Relaxed surfaces of BaZn2P2 (I4/mmm)

Miller indices refer to the conventional cell with roughly a = 4.0 Å, c = 13.2 Å. A slab's termination, or an adsorbate's site, needn't be the most stable one. Unless it was free, the lattice is the bulk crystal's, which may come from another functional.

A (103) slab (5 Ba, 10 P and 10 Zn atoms), relaxed in r2SCAN:
25
Lattice="4.0029 0 0 -2.0015 8.9518 0 0 0 29.1601" pbc="T T F"
Zn 2.001 2.461 8.149
P 2.001 0.022 8.387
P 0 3.559 8.672
Ba 2.001 6.407 8.79
Zn 0 1.067 9.322
Zn 0 8.762 10.845
P 0 6.324 11.397
Ba 2.001 3.566 11.6
P 0 0.855 11.841
Zn 2.001 7.42 12.373
Zn 0 6.043 13.846
P 0 3.635 14.351
Ba 2.001 0.897 14.58
P 2.001 7.111 14.809
Zn 2.001 4.702 15.314
Zn 0 3.325 16.787
P 0 0.938 17.319
Ba 0 7.18 17.56
P 2.001 4.422 17.763
Zn 2.001 1.983 18.315
Zn 0 0.727 19.838
Ba 0 4.338 20.37
P 2.001 7.186 20.488
P 2.001 1.772 20.773
Zn 0 8.285 21.011

A (001) slab (4 Ba, 8 P and 8 Zn atoms), relaxed in r2SCAN:
20
Lattice="5.661 0 0 0 5.661 0 0 0 29.0787" pbc="T T F"
Ba 0 0 8.497
P 2.831 0 9.787
P 0 2.831 9.787
Zn 1.458 1.458 11.223
Zn 4.203 1.458 11.223
Zn 1.458 4.203 11.223
Zn 4.203 4.203 11.223
P 0 0 12.605
P 2.831 2.831 12.717
Ba 2.831 0 14.539
Ba 0 2.831 14.539
P 0 0 16.362
P 2.831 2.831 16.474
Zn 1.373 1.373 17.855
Zn 4.288 1.373 17.855
Zn 1.373 4.288 17.855
Zn 4.288 4.288 17.855
P 2.831 0 19.291
P 0 2.831 19.291
Ba 2.831 2.831 20.581

A (105) slab (12 Ba, 24 P and 24 Zn atoms), relaxed in r2SCAN:
60
Lattice="8.0059 0 0 -2.0015 12.0095 0 0 0 29.078" pbc="T T F"
Ba -0.002 0.62 8.146
P 1.991 2.907 8.38
P 6.017 2.913 8.383
Zn 2.007 5.265 8.763
Zn 6.002 5.272 8.774
Zn 4.003 3.517 9.499
P 0.006 6.237 9.524
P 4 6.218 9.506
Zn 0.002 3.68 9.566
Ba 2.007 8.747 10.285
Ba 5.999 8.656 10.373
P -0.031 11.367 10.459
P 4.033 11.369 10.461
Zn 2.027 1.909 10.617
Zn 5.978 1.91 10.618
Zn 4.002 0.182 11.583
Zn 0 0.173 11.719
P 0 2.625 11.887
P 4.002 2.628 11.878
Ba 2.004 5.332 12.338
Ba 5.996 5.284 12.373
P 0.003 8.036 12.807
P 3.999 8.033 12.808
Zn -0.013 10.541 12.807
Zn 4.015 10.541 12.809
Zn 2.003 8.873 13.995
Zn 6.003 8.861 14.001
P 2.001 11.309 13.972
P 6.004 11.302 14.046
Ba 2.002 2.019 14.529
Ba 6.004 1.987 14.549
P 0.001 4.713 15.032
P 4.003 4.706 15.106
Zn 4.002 7.142 15.083
Zn 0.002 7.154 15.077
Zn 1.989 5.474 16.269
Zn 6.018 5.474 16.271
P 2.005 7.982 16.27
P 6.002 7.979 16.271
Ba 0.008 10.731 16.705
Ba 4.001 10.683 16.74
P 0 1.38 17.191
P 4.004 1.377 17.2
Zn 0 3.832 17.359
Zn 4.004 3.823 17.495
Zn 2.028 2.095 18.46
Zn 5.979 2.096 18.46
P 1.971 4.646 18.617
P 6.036 4.648 18.619
Ba 0.006 7.359 18.705
Ba 3.998 7.268 18.793
Zn -0.002 0.325 19.512
Zn 4.003 0.488 19.579
P 2.004 9.797 19.572
P 5.998 9.778 19.554
Zn 0.002 10.743 20.304
Zn 3.998 10.75 20.315
P 1.989 1.092 20.695
P 6.015 1.098 20.698
Ba 0.002 3.385 20.932

A (102) slab (12 Ba, 24 P and 24 Zn atoms), relaxed in r2SCAN:
60
Lattice="8.0059 0 0 0 15.5055 0 0 0 26.0843" pbc="T T F"
Ba 2.001 6.308 8.115
Zn 2.001 2.66 8.26
Zn 6.004 2.78 8.252
P 0.039 3.869 8.593
P 3.964 3.869 8.593
P 2.001 0.376 8.98
P 6.004 0.462 8.954
Zn 0.008 1.635 9.712
Zn 3.995 1.635 9.712
Zn 0.001 9.732 9.762
Zn 4.002 9.732 9.762
Ba 4.016 13.578 9.801
Ba 7.993 13.578 9.801
P 2.001 10.893 9.939
P 6.004 10.877 10.13
P 0.037 7.403 10.409
P 3.966 7.403 10.409
Ba 6.004 4.869 11.094
Zn 2.001 8.62 11.225
Zn 6.004 8.559 11.164
Zn 2.001 0.705 11.433
Zn 6.004 0.76 11.422
Ba 2.001 4.515 11.395
P 0.006 1.927 12.214
P 3.997 1.927 12.214
P 2.001 13.9 12.416
P 6.004 13.991 12.454
Zn 0.027 7.534 12.894
Zn 3.976 7.534 12.894
Ba 4.037 11.372 13.042
Ba 7.972 11.372 13.042
Zn 0.027 15.209 13.19
Zn 3.976 15.209 13.19
P 6.004 8.753 13.63
P 2.001 8.843 13.668
P 0.006 5.311 13.87
P 3.997 5.311 13.87
Ba 2.001 2.723 14.689
Zn 2.001 6.533 14.651
Zn 6.004 6.479 14.662
Zn 2.001 14.124 14.86
Zn 6.004 14.184 14.921
Ba 6.004 2.369 14.99
P 0.037 15.34 15.676
P 3.966 15.34 15.676
P 6.004 11.867 15.955
P 2.001 11.85 16.145
Ba 4.016 9.165 16.284
Ba 7.993 9.165 16.284
Zn 0.001 13.012 16.323
Zn 4.002 13.012 16.323
Zn 0.008 5.603 16.373
Zn 3.995 5.603 16.373
P 6.004 6.776 17.13
P 2.001 6.862 17.105
P 0.039 3.37 17.491
P 3.964 3.37 17.491
Zn 6.004 4.459 17.832
Zn 2.001 4.578 17.824
Ba 2.001 0.93 17.969
